Relaxed point defects in LiPt7 (Fm-3m)

Each is one defect in a periodic cell, named by the atoms that it adds and removes. Nearby atoms may have rearranged, and its site needn't be the most stable one. Unless it was free, the lattice is the bulk crystal's, which may come from another functional.

One Pt vacancy (Li6Pt41), relaxed in PBEsol:
47
Lattice="7.7514 3.8757 -3.8757 3.8757 -7.7514 -3.8757 -7.7514 3.8757 -3.8757" pbc="T T T"
Pt 3.876 -1.91 -9.7
Pt 1.947 0.041 -9.691
Pt 1.943 3.839 -9.688
Pt 1.951 -1.921 -7.761
Pt 5.802 -1.922 -7.765
Li 0 0 -7.751
Pt 3.877 0.064 -7.816
Pt 1.947 1.939 -7.793
Pt -0.005 3.869 -7.761
Pt 0.005 -3.869 -7.742
Li 3.876 -3.872 -7.748
Pt 7.746 -3.866 -7.745
Li -3.876 -3.812 -7.687
Pt -1.947 -1.939 -7.71
Pt 9.695 -1.939 -7.715
Pt -1.951 1.921 -7.742
Pt 3.875 -5.824 -5.786
Pt 1.95 -3.89 -5.798
Pt 5.8 -3.885 -5.797
Pt -1.943 -3.839 -5.814
Pt 0.012 -1.941 -5.81
Pt 3.876 -1.938 -5.814
Pt 7.739 -1.935 -5.817
Pt -1.947 -0.041 -5.812
Pt 1.951 0.01 -5.83
Pt 5.802 0.014 -5.829
Pt -3.876 1.91 -5.803
Pt 0 1.95 -5.802
Pt 3.876 1.948 -5.841
Pt -1.938 3.876 -5.814
Pt 1.934 3.871 -5.825
Li 0 -3.876 -3.876
Pt 1.95 -1.953 -3.862
Pt -1.943 -1.937 -3.912
Li -3.876 -0.064 -3.94
Pt 0.005 -0.01 -3.882
Li 3.876 -0.003 -3.879
Pt -5.814 1.938 -3.876
Pt -1.934 1.927 -3.881
Pt 1.938 1.938 -3.876
Pt 5.81 1.949 -3.871
Pt 3.874 -3.94 -3.811
Pt -3.876 1.91 -1.966
Pt 0 -1.91 -1.91
Pt -1.938 0 -1.938
Pt 1.942 0.005 -1.927
Pt 3.876 1.926 -1.95
